Relaxed crystal structures

SrHfZr2N4 (R3m), relaxed in r2SCAN:
{"group": "R3m", "cell": {"a": 3.282, "c": 33.65}, "sites": [["Sr", "3a", 0, 0, 0], ["Hf", "3a", 0, 0, 0.2457], ["Zr", "3a", 0, 0, 0.4998], ["Zr", "3a", 0, 0, 0.7542], ["N", "3a", 0, 0, 0.1275], ["N", "3a", 0, 0, 0.3861], ["N", "3a", 0, 0, 0.6123], ["N", "3a", 0, 0, 0.8735]]}

Sc2ZrCdB4 (P-6m2), relaxed in r2SCAN:
{"group": "P-6m2", "cell": {"a": 3.17, "c": 12.187}, "sites": [["Zr", "1a", 0, 0, 0], ["Sc", "2g", 0, 0, 0.285], ["Cd", "1d", "1/3", "2/3", 0.5], ["B", "2h", "1/3", "2/3", 0.1474], ["B", "2i", "2/3", "1/3", 0.1476]]}

ScZrN2 (P4/mmm), relaxed in r2SCAN:
{"group": "P4/mmm", "cell": {"a": 3.213, "c": 13.615}, "sites": [["Zr", "1a", 0, 0, 0], ["Zr", "2h", 0.5, 0.5, 0.1707], ["Sc", "2g", 0, 0, 0.3383], ["Sc", "1d", 0.5, 0.5, 0.5], ["N", "1c", 0.5, 0.5, 0], ["N", "2g", 0, 0, 0.1711], ["N", "2h", 0.5, 0.5, 0.3345], ["N", "1b", 0, 0, 0.5]]}

YScZr2N4 (P4/mmm), relaxed in r2SCAN:
{"group": "P4/mmm", "cell": {"a": 3.285, "c": 9.238}, "sites": [["Y", "1a", 0, 0, 0], ["Zr", "2h", 0.5, 0.5, 0.2585], ["Sc", "1b", 0, 0, 0.5], ["N", "1c", 0.5, 0.5, 0], ["N", "2g", 0, 0, 0.2601], ["N", "1d", 0.5, 0.5, 0.5]]}

MgHf2ZrN4 (I4/mmm), relaxed in r2SCAN:
{"group": "I4/mmm", "cell": {"a": 4.492, "c": 9.019}, "sites": [["Mg", "2a", 0, 0, 0], ["Zr", "2b", 0, 0, 0.5], ["Hf", "4d", 0, 0.5, 0.25], ["N", "4c", 0, 0.5, 0], ["N", "4e", 0, 0, 0.2441]]}
